Relaxed structures: amorphous SiO2/HfO2 with an oxide layer of 50% Gd and 50% Sr

Each slab has the added oxide between SiO2 below and HfO2 above. Learned potentials melted, quenched and relaxed it. DFT then relaxed only its middle, for up to 12 steps.

A slab (Gd4Hf24O106Si24Sr4), relaxed in r2SCAN:
162
Lattice="10.5 0 0 0 10.5 0 0 0 29" pbc="T T F"
O 7.79 6.24 5.327
O 10.41 6.859 5.317
O 4.939 6.402 5.379
O 6.233 4.165 5.552
O 9.533 4.225 5.657
O 2.525 7.428 5.702
O 0.733 9.463 5.688
O 2.498 0.951 5.867
O 7.831 2.153 5.949
Si 6.339 5.727 5.882
Si 9.263 5.832 5.91
O 10.414 1.648 5.973
Si 0.988 7.881 6.037
O 5.089 1.95 6.111
Si 1.001 0.464 6.315
Si 6.422 2.822 6.42
Si 9.294 2.764 6.383
Si 3.802 6.824 6.494
Si 3.625 1.691 6.779
O 2.949 3.075 7.265
O 3.467 5.588 7.527
O 6.349 5.993 7.489
O 9.305 6.053 7.534
O 4.55 7.909 7.459
O 0.857 7.606 7.64
O 0.977 0.293 7.921
O 1.061 4.887 7.876
O 3.947 0.714 8.012
O 9.174 3.035 8.006
O 6.599 3.22 8.006
O 7.126 8.416 7.964
Si 2.572 4.368 8.139
Si 5.906 7.375 8.194
Si 0.24 6.236 8.27
O 9.079 9.995 8.652
O 6.504 0.295 8.757
Si 7.905 3.385 8.984
Si 7.565 9.588 8.983
Si 5.013 0.792 9.233
Si 0.024 10.498 9.163
O 3.059 4.155 9.633
O 7.714 4.89 9.646
O 5.899 6.939 9.756
O 10.241 1.375 9.901
O 4.926 2.277 9.873
O 0.176 6.127 9.892
O 0.713 9.437 10.197
O 7.854 2.444 10.287
O 4.526 10.308 10.4
Si 4.217 3.545 10.565
Si 6.587 5.667 10.573
O 7.512 9.22 10.605
O 0.788 3.508 10.785
O 5.323 4.673 10.907
Si 0.688 5.097 11.172
Si 0.283 2.056 11.258
Sr 9.208 7.485 11.591
O 1.439 0.982 11.703
Si 1.349 9.846 11.671
Si 7.913 2.272 11.915
O 1.946 5.75 11.878
O 2.822 9.212 11.937
O 3.569 3.233 11.982
O 7.153 6.149 11.987
Si 4.199 10.07 11.958
O 7.088 0.879 12.169
O 9.981 5.187 12.228
Si 7.121 9.759 12.163
O 9.522 2.087 12.294
O 5.551 9.365 12.566
O 0.29 9.282 12.707
O 7.287 3.401 12.832
O 3.924 0.84 12.926
O 8.187 9.181 13.17
Si 3.347 2.36 13.354
Gd 5.089 4.936 13.572
O 1.879 2.524 13.905
Gd 8.525 5.004 13.97
Gd 1.253 5.844 14.03
O 9.495 6.989 14.034
O 4.5 2.919 14.344
Hf 10.026 8.819 14.479
O 3.423 6.011 14.554
O 6.634 5.335 14.891
O 1.256 7.909 14.889
Sr 5.435 0.72 15.034
O 10.453 4.602 15.452
Sr 0.613 2.1 15.83
O 10.335 10.193 15.914
Gd 3.16 7.709 15.976
O 3.614 9.991 16.125
O 7.242 10.396 16.128
Sr 6.84 5.033 17.217
O 1.842 6.145 17.379
O 8.93 6.167 17.439
O 4.64 6.532 17.441
O 9.08 3.408 17.542
Hf 10.442 4.976 17.495
O 1.771 3.585 17.681
O 4.9 3.665 17.661
O 1.799 8.695 17.74
O 8.782 8.666 17.734
Hf 10.474 9.803 17.891
O 5.272 9.221 18.037
Hf 7.229 10.045 17.976
O 1.406 0.785 18.127
Hf 3.406 4.988 18.068
Hf 3.348 10.076 18.084
O 9.121 0.61 18.607
O 6.712 1.391 18.615
O 3.725 1.268 19.047
Hf 8.621 2.442 19.201
O 6.877 6.418 19.18
Hf 8.686 7.273 19.203
Hf 5.234 7.555 19.238
Hf 1.84 2.378 19.269
Hf 5.27 2.574 19.267
O 0.048 6.145 19.339
Hf 1.676 7.349 19.318
O 3.419 6.276 19.605
O 0.006 3.21 19.734
O 0.051 8.747 19.715
O 3.398 8.829 19.749
O 7.009 3.614 19.759
O 3.416 3.667 19.765
O 7.081 8.82 19.775
O 1.738 2.361 21.382
O 5.236 2.36 21.382
O 8.737 2.361 21.384
O 1.735 7.611 21.384
O 5.237 7.611 21.386
O 8.737 7.611 21.386
O 1.74 4.886 21.576
O 5.237 4.885 21.579
O 8.738 4.884 21.582
O 1.738 10.136 21.578
O 5.24 10.135 21.578
O 8.737 10.135 21.583
Hf 3.488 3.771 21.867
Hf 6.986 3.772 21.867
Hf 10.489 3.772 21.867
Hf 3.488 9.023 21.867
Hf 6.987 9.021 21.872
Hf 10.488 9.021 21.87
Hf 1.739 1.108 22.965
Hf 5.238 1.106 22.966
Hf 8.738 1.107 22.967
Hf 1.739 6.356 22.966
Hf 5.237 6.356 22.968
Hf 8.739 6.356 22.968
O 3.487 2.4 23.339
O 6.984 2.399 23.338
O 10.488 2.398 23.337
O 3.484 7.65 23.337
O 6.987 7.649 23.343
O 10.488 7.646 23.34
O 3.488 5.209 23.395
O 6.986 5.21 23.392
O 10.491 5.207 23.392
O 3.489 10.46 23.392
O 6.987 10.459 23.397
O 10.488 10.459 23.393

A slab (Gd4Hf24O106Si24Sr4), relaxed in r2SCAN:
162
Lattice="10.5 0 0 0 10.5 0 0 0 29" pbc="T T F"
O 7.074 5.351 5.23
O 8.519 3.264 5.301
O 4.987 6.878 5.39
O 9.658 9.838 5.421
O 0.181 1.954 5.569
O 0.359 4.674 5.581
O 10.15 7.222 5.592
O 5.812 2.971 5.668
O 3.707 4.437 5.704
O 2.232 6.563 5.66
O 7.643 7.976 5.67
Si 7.146 3.866 5.898
Si 6.57 6.749 5.88
Si 9.993 3.36 5.992
Si 3.713 6.039 6.052
Si 9.18 8.419 6.097
Si 0.029 0.477 6.221
Si 0.732 6.16 6.161
O 3.584 1.677 6.313
Si 4.358 3.107 6.402
O 1.559 10.446 6.429
Si 2.772 0.63 7.271
O 7.267 3.893 7.523
O 6.54 6.491 7.468
O 9.819 3.483 7.604
O 9.779 0.637 7.665
O 3.912 6.239 7.656
O 9.44 8.628 7.716
O 0.684 6.24 7.791
O 3.672 9.899 7.873
O 4.418 3.445 7.972
O 2.139 1.494 8.499
Si 8.556 4.02 8.478
Si 5.299 6.483 8.48
Si 9.726 9.904 8.742
O 8.817 5.601 8.801
Si 10.282 6.196 9.146
O 5.187 7.992 9.088
Si 4.242 9.296 9.29
Si 4.439 3.842 9.531
O 5.354 5.234 9.582
O 0.55 10.275 9.678
O 8.507 9.64 9.768
Si 1.445 1.149 9.892
O 8.523 3.264 9.921
O 5.047 0.035 9.978
O 2.944 4.037 10.09
O 0.474 5.055 10.065
O 10.046 7.529 10.06
O 0.539 2.381 10.391
O 3.095 8.917 10.374
O 4.974 2.606 10.47
O 2.54 6.507 10.544
Si 8.76 8.322 10.738
Si 1.917 5.05 10.796
O 2.703 1.078 10.929
Si 4.399 1.151 11.018
Si 9.603 2.73 11.033
O 7.504 7.423 11.046
O 9.097 1.301 11.547
Si 2.888 7.732 11.523
O 9.183 9.101 12.139
O 9.685 3.793 12.281
O 1.661 4.737 12.368
O 4.21 7.511 12.427
O 4.68 0.657 12.492
Sr 7.681 5.536 12.478
O 1.727 8.099 12.555
Sr 6.057 9.001 12.579
Si 8.987 0.162 12.68
Sr 2.344 10.337 13.152
O 7.538 0.352 13.297
Si 0.288 4.686 13.284
O 10.061 6.11 13.519
O 10.229 0.208 13.717
O 7.589 7.259 14.002
Gd 9.82 8.124 14.518
O 0.632 3.916 14.631
Sr 3.083 7.1 14.615
O 2.3 1.544 14.694
O 4.537 3.259 14.878
Gd 6.87 1.227 15.223
Gd 0.126 1.834 15.214
O 5.115 6.069 15.24
O 5.155 8.848 15.2
O 8.512 2.738 15.365
O 1.41 8.84 15.351
Si 3.586 2.096 15.458
O 8.089 9.37 15.55
Hf 6.477 7.378 15.573
O 4.702 0.933 15.817
Gd 4.936 4.44 16.707
O 2.941 2.777 16.875
O 7.187 5.682 16.899
O 2.816 5.485 17.028
O 9.922 8.016 16.951
Hf 4.782 9.729 17.049
O 10.217 0.147 17.099
O 6.612 2.986 17.062
Hf 8.487 3.846 17.123
O 2.897 0.12 17.234
O 10.361 2.779 17.175
O 10.179 5.248 17.187
O 6.755 0.282 17.267
Hf 1.355 9.281 17.294
O 3.512 8.178 17.47
O 6.388 8.221 17.534
Hf 8.388 9.369 17.533
Hf 1.371 4.108 17.562
Hf 3.034 6.668 18.646
Hf 10.084 6.687 18.602
Hf 10.203 1.424 18.749
Hf 3.131 1.506 18.723
Hf 6.515 1.702 18.709
O 8.422 2.601 18.731
Hf 6.868 6.589 18.722
O 1.298 7.81 18.695
O 4.771 2.678 18.847
O 4.935 5.81 18.942
O 1.473 2.682 19.016
O 8.443 7.861 18.966
O 4.868 0.096 19.059
O 8.41 5.297 19.146
O 1.327 0.096 19.184
O 8.544 0.107 19.175
O 1.397 5.353 19.173
O 3.156 1.28 20.797
O 6.661 1.277 20.796
O 10.159 1.28 20.8
O 3.155 6.531 20.798
O 6.66 6.527 20.794
O 10.162 6.528 20.794
O 3.159 4.002 20.993
O 6.659 4 20.987
O 10.16 4 20.995
O 6.66 9.249 20.99
O 3.158 9.253 20.995
O 10.158 9.251 20.99
Hf 1.41 5.117 21.282
Hf 4.909 5.115 21.278
Hf 8.41 5.115 21.276
Hf 1.407 10.367 21.282
Hf 4.91 10.365 21.279
Hf 8.409 10.367 21.28
Hf 3.159 2.529 22.382
Hf 6.659 2.529 22.379
Hf 10.158 2.529 22.386
Hf 3.158 7.779 22.383
Hf 6.66 7.777 22.379
Hf 10.158 7.778 22.38
O 8.41 6.484 22.749
O 1.409 1.234 22.757
O 4.908 1.232 22.751
O 8.409 1.234 22.756
O 1.409 3.677 22.809
O 4.91 3.675 22.805
O 8.405 3.677 22.807
O 1.407 6.484 22.756
O 4.911 6.482 22.752
O 1.406 8.927 22.808
O 4.91 8.924 22.806
O 8.408 8.925 22.807

A slab (Gd4Hf24O106Si24Sr4), relaxed in r2SCAN:
162
Lattice="10.5 0 0 0 10.5 0 0 0 29" pbc="T T F"
O 1.726 0.815 5.243
O 8.563 4.352 5.297
O 4.494 1.259 5.442
O 8.873 7.211 5.376
O 9.904 9.843 5.364
O 7.326 1.817 5.567
O 9.898 2.016 5.601
O 2.766 3.223 5.624
O 5.592 3.574 5.848
Si 0.227 0.651 5.905
Si 2.967 1.622 5.935
O 6.58 5.995 5.905
Si 8.563 2.838 5.982
Si 8.208 5.837 5.953
Si 5.797 2.002 6.11
O 1.761 5.754 6.129
Si 9.53 8.482 6.192
Si 2.728 4.519 6.578
Si 5.654 4.928 6.714
O 0.451 7.987 6.746
O 4.114 5.325 6.839
Si 1.43 6.865 7.28
O 8.553 8.902 7.405
O 0.432 0.506 7.521
O 2.876 1.287 7.529
O 8.64 5.703 7.524
O 8.455 3.114 7.596
O 5.712 1.647 7.681
O 2.737 7.598 7.91
O 2.188 3.916 7.993
O 6.353 4.644 8.16
Si 7.969 4.474 8.37
Si 1.719 0.686 8.505
O 0.811 6.047 8.532
O 6.681 10.021 8.823
Si 8.082 9.222 8.903
Si 5.841 0.867 9.075
Si 1.31 4.625 9.113
O 1.893 9.727 9.115
O 10.463 3.804 9.418
Si 2.47 8.278 9.477
O 9.178 10.273 9.547
O 4.345 0.532 9.613
O 1.661 1.721 9.727
O 8.047 4.039 9.969
O 7.941 8.062 9.989
O 9.35 6.051 10.237
O 6.554 1.547 10.386
O 3.803 8.616 10.402
Si 9.508 4.486 10.538
O 2.088 4.743 10.531
O 1.462 7.624 10.6
Si 3.995 10.169 10.942
Si 9.487 0.057 11.11
Si 8.465 7.052 11.154
Si 1.479 1.431 11.302
O 10.329 1.416 11.432
O 0.147 9.593 11.639
O 2.653 0.31 11.67
Si 6.644 0.73 11.809
O 5.325 10.231 11.893
O 8.065 10.438 11.886
Si 1.491 4.315 12.001
O 10.324 4.376 11.952
O 7.262 6.524 12.026
Si 0.677 8.11 12.001
O 9.673 7.429 12.231
O 1.817 2.707 12.251
Sr 5 5.699 12.384
O 4.471 3.214 12.722
O 6.666 1.677 13.092
O 2.339 5.08 13.097
O 1.51 8.089 13.34
Si 5.772 2.911 13.622
O 6.574 4.299 13.797
Sr 8.289 6.31 14.373
Gd 2.901 3.146 14.462
O 5.352 6.366 14.754
O 0.712 4.015 15.009
O 5.153 2.704 15.14
Sr 1.622 6.363 15.126
Sr 1.029 9.623 15.503
O 1.876 1.503 15.75
Hf 5.659 4.699 15.766
O 10.103 7.69 15.807
O 9.202 1.358 15.867
O 7.429 8.017 15.912
O 3.517 4.653 15.972
Hf 0.2 2.61 16.174
O 7.629 4.696 16.191
Gd 5.338 7.912 16.287
O 3.03 8.032 16.343
Hf 8.873 8.197 17.225
O 5.766 5.938 17.523
O 9.851 9.985 17.508
Hf 8.421 1.086 17.691
O 9.413 3.102 17.757
O 7.203 9.945 17.837
O 1.33 2.939 17.892
O 6.919 2.626 17.961
O 1.258 6.505 17.953
Gd 2.83 1.284 18.1
Hf 7.987 4.512 18.135
Gd 2.705 4.728 18.096
O 8.88 6.316 18.054
O 1.848 9.787 18.069
Hf 2.708 7.964 18.34
O 4.752 8.448 18.498
O 4.077 3.172 18.604
O 4.665 0.738 19.113
O 3.64 6.327 19.287
O 9.571 1.134 19.386
O 9.609 8.249 19.372
Hf 0.279 9.905 19.43
Hf 5.672 2.554 19.506
Hf 10.446 6.381 19.523
Hf 5.555 6.473 19.48
Hf 6.031 9.822 19.453
Hf 0.115 2.952 19.57
O 6.554 4.618 19.801
O 9.38 4.579 19.768
O 1.556 1.173 19.968
O 1.423 4.576 20
O 6.77 7.989 20.03
O 1.542 8.131 20.034
O 6.963 1.037 20.075
O 0.331 2.83 21.627
O 5.58 2.83 21.633
O 0.329 6.332 21.628
O 5.578 6.333 21.633
O 0.328 9.83 21.628
O 5.577 9.831 21.634
O 2.859 2.831 21.826
O 8.108 2.832 21.83
O 2.857 6.331 21.827
O 8.106 6.334 21.831
O 2.856 9.832 21.828
O 8.105 9.832 21.831
Hf 1.745 1.082 22.111
Hf 6.995 1.082 22.119
Hf 1.746 4.58 22.112
Hf 6.996 4.582 22.117
Hf 1.744 8.081 22.112
Hf 6.992 8.083 22.12
Hf 4.331 2.83 23.217
Hf 9.583 2.831 23.215
Hf 4.329 6.33 23.217
Hf 9.582 6.332 23.215
Hf 4.328 9.831 23.218
Hf 9.582 9.831 23.215
O 0.377 1.082 23.582
O 3.184 1.082 23.64
O 5.625 1.081 23.59
O 8.436 1.082 23.643
O 0.377 4.579 23.582
O 3.185 4.581 23.641
O 5.626 4.581 23.587
O 8.438 4.584 23.642
O 0.377 8.082 23.585
O 3.184 8.081 23.639
O 5.624 8.081 23.592
O 8.437 8.083 23.644

A slab (Gd4Hf24O106Si24Sr4), relaxed in r2SCAN:
162
Lattice="10.5 0 0 0 10.5 0 0 0 29" pbc="T T F"
O 9.453 1.031 5.215
O 2.692 1.472 5.227
O 0.976 9.902 5.207
O 3.265 4.152 5.449
O 9.105 8.671 5.413
O 3.424 9.337 5.4
O 4.354 6.725 5.473
O 8.498 3.562 5.596
Si 9.963 10.041 5.726
O 0.69 3.065 5.845
Si 2.359 10.477 5.822
O 5.934 4.643 5.885
O 8.193 6.123 5.94
Si 9.647 2.476 6.01
Si 2.338 2.895 5.977
Si 4.397 5.188 6.088
Si 4.208 8.184 6.22
Si 7.524 4.675 6.324
Si 8.807 7.499 6.546
O 5.645 8.907 6.498
O 9.979 10.101 7.348
O 10.143 7.243 7.41
O 2.252 0.192 7.454
O 2.799 2.696 7.534
O 9.347 2.107 7.573
O 3.351 7.867 7.573
O 7.481 0.161 7.7
O 3.961 5.355 7.656
O 7.769 8.031 7.653
Si 6.704 9.219 7.683
O 7.533 4.379 7.911
Si 9.003 0.622 8.13
Si 2.952 1.328 8.398
Si 3.072 6.487 8.408
O 1.5 6.109 8.541
O 4.458 0.77 8.662
Si 10.492 6.635 8.838
O 6.038 9.216 9.148
O 9.658 5.312 9.204
Si 8.312 4.358 9.36
O 9.217 0.079 9.66
O 2.251 1.58 9.848
Si 4.906 10.164 9.77
O 8.448 2.905 9.947
O 3.628 6.532 9.947
O 10.314 7.852 9.949
O 3.698 9.179 10.149
O 7.443 5.246 10.478
Si 10.044 9.415 10.549
O 1.044 10.003 10.722
Si 3.825 7.8 11.016
O 5.426 0.491 11.084
Si 1.702 0.891 11.242
O 5.401 7.617 11.416
Gd 5.125 4.523 11.541
Sr 7.857 1.289 11.582
O 4.248 2.691 11.987
O 9.322 9.383 11.951
Si 7.929 5.015 12.096
O 2.989 0.426 12.178
O 0.707 1.748 12.195
O 2.807 7.786 12.217
Si 4.449 1.15 12.295
O 6.978 3.754 12.444
O 9.485 4.859 12.445
Sr 0.545 6.952 12.542
O 7.416 6.435 12.744
Si 5.916 7.06 12.877
O 4.906 5.84 13.187
O 5.145 0.663 13.654
Gd 0.296 3.534 13.674
O 1.628 5.054 13.766
O 5.897 8.374 13.812
Sr 10.222 0.122 14.005
O 7.82 0.81 13.985
Sr 3.219 9.111 14.329
O 0.703 8.443 14.368
Si 6.413 0.897 14.763
O 2.317 0.636 15.188
O 8.13 8.169 15.24
Si 6.541 8.41 15.354
O 6.111 2.247 15.522
O 6.151 10.005 15.76
O 0.486 3.427 15.928
Gd 2.268 5.049 15.915
Hf 9.981 8.159 15.912
O 5.653 7.256 16.026
O 3.216 3.035 16.197
Si 2.783 1.489 16.435
O 0.384 6.451 16.41
O 10.221 10.105 16.357
Gd 5.36 3.208 17.307
O 4.023 0.976 17.413
O 4.037 5.298 17.494
O 1.639 1.41 17.711
O 4.167 8.519 17.842
Hf 0.344 3.184 17.937
O 6.662 5.08 17.877
O 9.475 8.195 17.935
Hf 5.425 6.759 18.012
O 6.746 8.502 17.996
O 6.589 1.323 18.053
O 1.564 4.892 18.066
O 1.397 8.45 18.119
Hf 5.473 10.115 18.202
Hf 0.156 10.161 18.291
O 9.595 1.702 18.401
O 9.538 4.622 18.398
Hf 0.197 6.529 18.475
O 4.031 3.144 19.292
Hf 3.04 4.943 19.425
Hf 2.912 8.461 19.437
Hf 7.936 1.314 19.479
Hf 2.909 1.452 19.493
Hf 7.879 5.032 19.458
Hf 8.083 8.364 19.485
O 4.048 6.697 19.619
O 9.187 10.082 19.625
O 4.064 10.259 19.696
O 9.196 6.65 19.822
O 1.465 3.046 19.856
O 7.171 3.181 19.935
O 6.683 6.716 19.893
O 1.519 10.314 19.897
O 1.564 6.637 19.958
O 6.715 10.128 19.952
O 2.703 1.431 21.579
O 7.954 1.431 21.58
O 2.703 4.925 21.577
O 7.952 4.927 21.582
O 2.701 8.43 21.574
O 7.95 8.428 21.579
O 0.175 1.434 21.775
O 5.425 1.426 21.768
O 0.173 4.929 21.773
O 5.424 4.923 21.773
O 0.173 8.43 21.775
O 5.423 8.425 21.771
Hf 1.292 3.182 22.063
Hf 6.543 3.175 22.061
Hf 1.288 6.679 22.058
Hf 6.538 6.675 22.062
Hf 1.289 10.181 22.061
Hf 6.54 10.176 22.061
Hf 3.957 1.425 23.162
Hf 9.206 1.43 23.166
Hf 3.954 4.923 23.163
Hf 9.205 4.928 23.166
Hf 3.952 8.424 23.16
Hf 9.202 8.428 23.165
O 2.662 3.179 23.538
O 7.911 3.179 23.538
O 2.658 6.68 23.53
O 7.907 6.682 23.537
O 2.659 10.176 23.534
O 7.909 10.179 23.537
O 5.104 3.172 23.587
O 10.354 3.181 23.591
O 5.099 6.673 23.586
O 10.35 6.678 23.587
O 5.101 10.175 23.584
O 10.35 10.18 23.586

A slab (Gd4Hf24O106Si24Sr4), relaxed in r2SCAN:
162
Lattice="10.5 0 0 0 10.5 0 0 0 29" pbc="T T F"
O 9.097 1.572 5.098
O 8.231 4.339 5.187
O 7.171 6.848 5.188
O 8.261 9.441 5.244
O 0.413 10.182 5.487
Si 9.341 0.075 5.749
O 3.192 10.084 5.839
Si 8.939 3.014 5.89
O 5.529 4.785 5.859
Si 7.1 5.345 5.869
Si 7.196 8.347 5.876
O 5.653 8.899 5.894
O 5.599 0.946 6.073
O 2.897 3.779 6.311
O 10.487 3.394 6.401
Si 4.717 10.113 6.459
Si 1.708 10.411 6.471
O 1.726 1.472 6.91
O 7.702 2.66 6.914
Si 4.393 4.19 6.917
Si 1.526 3.075 6.975
Si 6.295 1.896 7.211
O 9.164 0.213 7.367
O 7.541 5.536 7.428
O 7.702 8.119 7.406
O 5.116 2.912 7.613
O 1.435 9.415 7.727
O 4.138 5.215 8.15
O 3.156 7.51 8.066
O 4.487 10.1 8.068
O 6.744 0.899 8.402
Si 7.386 6.855 8.372
O 1.603 3.578 8.508
Si 8.28 0.438 8.688
Si 4.285 6.636 8.836
Si 2.005 8.39 8.81
O 5.848 6.997 8.871
O 8.565 6.765 9.477
O 0.734 7.62 9.452
O 8.119 9.586 9.615
Si 4.227 10.213 9.661
O 8.784 1.575 9.768
O 0.089 5.143 9.916
O 2.829 9.276 9.887
Si 1.258 4.039 10.043
Si 10.073 6.672 10.156
O 5.488 9.422 10.293
O 3.883 1.052 10.397
O 3.873 6.694 10.382
Si 6.999 9.515 10.81
O 2.492 4.624 10.946
O 0.767 2.796 10.996
Si 8.055 1.801 11.233
O 7.05 3.055 11.362
Si 3.708 5.553 11.487
Sr 2.003 0.327 11.573
O 7.175 0.47 11.579
O 5.043 4.682 11.646
O 9.901 7.03 11.699
O 7.114 8.403 11.942
O 9.222 1.944 12.335
Si 0.144 2.729 12.546
Si 6.179 3.881 12.479
O 3.412 9.199 12.679
O 3.438 6.34 12.884
Gd 8.194 6.903 12.986
O 10.362 4.084 13.329
O 7.167 4.865 13.299
O 1.113 1.711 13.371
O 5.42 2.832 13.485
Si 3.177 7.876 13.523
Sr 5.69 10.284 13.601
O 1.708 7.631 14.129
O 8.61 8.31 14.607
O 7.673 1.055 14.725
Sr 1.661 4.979 14.671
O 4.267 8.07 14.77
O 4.135 1.014 14.945
Si 4.641 2.561 14.924
Sr 8.48 3.274 14.944
O 3.263 3.349 15.144
Gd 1.873 1.327 15.436
Gd 0.087 8.08 15.433
O 5.764 2.905 16.07
O 0.383 10.125 16.113
Gd 8.24 10.162 16.057
O 0.454 2.812 16.171
O 0.207 6.106 16.217
Si 4.947 8.083 16.232
O 6.038 9.324 16.259
O 5.439 6.573 16.51
O 4.06 8.583 17.547
O 9.359 8.45 17.691
O 7.082 0.87 17.902
O 1.792 1.018 17.936
O 9.661 1.062 17.933
O 7.149 4.465 17.936
Hf 5.967 2.709 18.013
O 9.752 4.42 18.037
O 1.781 4.577 18.021
O 1.444 8.021 18.009
Hf 0.45 2.788 18.131
Hf 0.415 6.127 18.142
Hf 0.347 9.853 18.202
O 4.596 1.276 18.438
Hf 5.835 5.993 18.36
O 6.624 7.974 18.441
Hf 5.665 9.851 18.392
O 4.679 4.12 18.66
O 4.149 6.457 19.372
Hf 2.952 8.082 19.389
Hf 2.989 0.907 19.544
Hf 8.432 4.477 19.548
O 9.44 6.386 19.538
Hf 8.336 8.1 19.486
Hf 8.408 1.047 19.56
Hf 3.001 4.686 19.556
O 9.591 2.73 19.823
O 4.188 9.68 19.782
O 9.509 9.803 19.803
O 7.005 2.73 19.912
O 2.043 2.778 19.916
O 1.686 9.81 19.92
O 7.003 6.095 20.037
O 1.722 6.31 19.982
O 6.969 9.899 20.006
O 2.908 1.03 21.632
O 8.161 1.038 21.638
O 2.911 4.534 21.633
O 8.161 4.528 21.638
O 2.91 8.032 21.637
O 8.16 8.033 21.637
O 0.381 1.032 21.827
O 5.633 1.034 21.827
O 0.383 4.534 21.829
O 5.633 4.532 21.831
O 0.381 8.033 21.831
O 5.634 8.032 21.832
Hf 1.497 2.783 22.113
Hf 6.75 2.783 22.124
Hf 1.498 6.284 22.119
Hf 6.747 6.282 22.121
Hf 1.498 9.783 22.117
Hf 6.747 9.784 22.119
Hf 4.161 1.031 23.217
Hf 9.413 1.032 23.222
Hf 4.161 4.53 23.219
Hf 9.413 4.531 23.222
Hf 4.162 8.031 23.221
Hf 9.412 8.032 23.221
O 0.061 2.781 23.642
O 2.867 2.783 23.587
O 5.308 2.78 23.646
O 8.118 2.785 23.601
O 0.059 6.282 23.645
O 2.867 6.283 23.594
O 5.309 6.281 23.645
O 8.118 6.284 23.594
O 0.059 9.783 23.645
O 2.867 9.787 23.592
O 5.308 9.782 23.643
O 8.117 9.786 23.592

A slab (Gd4Hf24O106Si24Sr4), relaxed in r2SCAN:
162
Lattice="10.5 0 0 0 10.5 0 0 0 29" pbc="T T F"
O 8.393 4.509 5.082
O 8.244 7.063 5.072
O 7.973 9.884 5.157
O 0.347 5.81 5.293
O 7.394 2.097 5.424
O 5.726 4.216 5.557
O 3.001 4.612 5.586
Si 9.213 5.822 5.608
O 9.852 1.128 5.76
Si 8.248 0.815 5.933
Si 7.237 3.66 5.861
Si 8.273 8.459 5.913
O 0.649 3.451 6.004
Si 1.443 4.853 6.096
O 4.195 2.248 6.193
Si 4.308 3.884 6.28
O 9.821 8.393 6.35
Si 0.405 1.994 6.64
O 1.873 1.411 6.891
O 9.158 5.789 7.235
O 1.326 9.439 7.16
Si 3.43 1.327 7.281
O 7.431 8.527 7.329
O 3.8 10.243 7.385
O 7.784 0.582 7.486
O 7.485 3.846 7.473
O 1.698 5.361 7.627
Si 0.031 8.687 7.753
O 4.382 4.26 7.884
O 3.086 7.684 7.947
O 10.147 2.132 8.036
Si 2.68 9.255 8.008
Si 8.338 4.94 8.331
Si 7.905 9.722 8.367
Si 1.965 6.646 8.566
O 0.535 7.417 8.623
O 9.495 9.501 8.697
O 3.798 1.893 8.753
Si 4.48 3.296 9.211
O 7.495 6.037 9.219
O 9.209 4.159 9.418
Si 10.188 2.851 9.489
O 2.37 9.472 9.61
O 1.159 3.551 9.678
O 7.065 9.764 9.712
O 5.889 3.068 9.992
O 2.224 6.065 10.045
O 3.603 3.963 10.378
O 9.828 1.773 10.542
Si 2.088 4.512 10.551
Si 7.215 6.459 10.765
O 6.008 7.627 10.826
O 4.61 9.905 10.807
Si 6.087 9.263 10.914
Si 3.021 9.684 11.113
Sr 10.019 10.268 11.443
O 6.493 5.159 11.467
Si 6.223 3.518 11.551
O 8.356 6.987 11.737
O 2.136 0.283 11.83
O 7.595 2.828 12.028
O 1.82 4.38 12.118
O 3.052 8.398 12.199
O 6.777 9.88 12.234
O 5.076 3.356 12.646
O 0.659 7.288 12.669
Sr 4.705 5.921 12.945
Sr 2.895 2.294 12.962
O 9.625 1.545 13.154
Si 8.591 2.756 13.292
Si 1.98 7.864 13.329
O 9.251 4.24 13.688
Gd 0.812 5.254 13.839
Si 6.832 9.617 13.865
Gd 8.393 7.13 13.979
O 6.242 8.1 14.127
O 2.768 6.672 14.185
O 8.444 9.466 14.157
O 1.688 8.908 14.6
O 5.965 0.193 14.717
O 1.515 1.509 14.834
O 7.829 2.523 14.761
Gd 10.098 0.467 15.032
O 2.646 4.039 14.953
O 10.251 7.171 15.108
O 5.16 5.389 15.231
Sr 4.193 9.113 15.6
O 7.862 5.727 15.71
Hf 8.855 3.97 15.936
O 0.35 4.466 15.879
Si 0.747 8.18 15.887
Gd 5.863 2.142 16.039
Hf 3.366 5.545 16.129
Hf 1.656 2.757 16.295
O 3.668 1.87 16.562
O 10.032 2.043 16.579
O 0.174 9.494 16.577
O 1.682 7.103 16.726
Hf 6.253 5.782 16.991
O 4.343 7.096 16.991
O 7.19 3.601 17.12
O 4.71 4.512 17.509
O 5.67 0.713 17.749
O 2.21 4.582 17.762
O 9.582 4.39 17.915
Hf 0.399 5.919 17.924
O 9.429 7.192 17.928
O 3.443 9.495 17.917
O 6.359 7.792 17.977
O 1.721 1.648 18.135
Hf 3.635 0.935 18.332
Hf 10.251 1.207 18.538
O 8.098 1.684 18.696
O 7.328 5.503 18.777
Hf 4.522 8.032 18.863
Hf 8.226 3.706 19.092
Hf 3.616 4.37 19.201
Hf 7.95 7.491 19.184
Hf 6.701 0.449 19.453
O 4.441 2.516 19.547
O 4.333 6.162 19.63
O 7.895 9.508 19.557
O 10.492 10.118 19.566
O 10.18 2.648 19.802
O 0.751 6.219 19.776
O 5.09 9.654 19.961
O 6.634 7.065 20.762
O 9.043 7.799 20.951
O 8.412 3.913 21.103
O 3.335 4.321 21.28
O 3.353 0.941 21.439
O 5.966 0.939 21.389
O 8.673 1.044 21.417
O 5.864 4.386 21.398
O 3.403 7.791 21.404
Hf 9.761 9.851 21.354
O 0.581 4.413 21.622
Hf 10.412 6.41 21.605
Hf 4.843 2.667 21.775
Hf 4.949 6.201 21.805
O 0.653 0.755 21.947
Hf 10.011 2.612 21.882
Hf 4.75 9.88 22.118
O 0.675 8.358 22.152
Hf 7.524 7.622 22.477
O 5.548 8.149 22.607
Hf 7.435 4.314 22.8
O 8.828 6.047 22.813
Hf 2.129 4.416 22.925
O 8.263 9.522 22.916
Hf 7.303 1.001 22.953
Hf 2.228 1.137 23.086
Hf 2.369 7.763 23.062
O 3.476 2.737 23.316
O 6.197 2.753 23.283
O 3.554 6.029 23.324
O 6.398 5.988 23.303
O 8.672 2.671 23.435
O 1.1 6.172 23.366
O 0.998 2.746 23.487
O 2.93 9.718 23.51
O 5.687 0.058 23.693
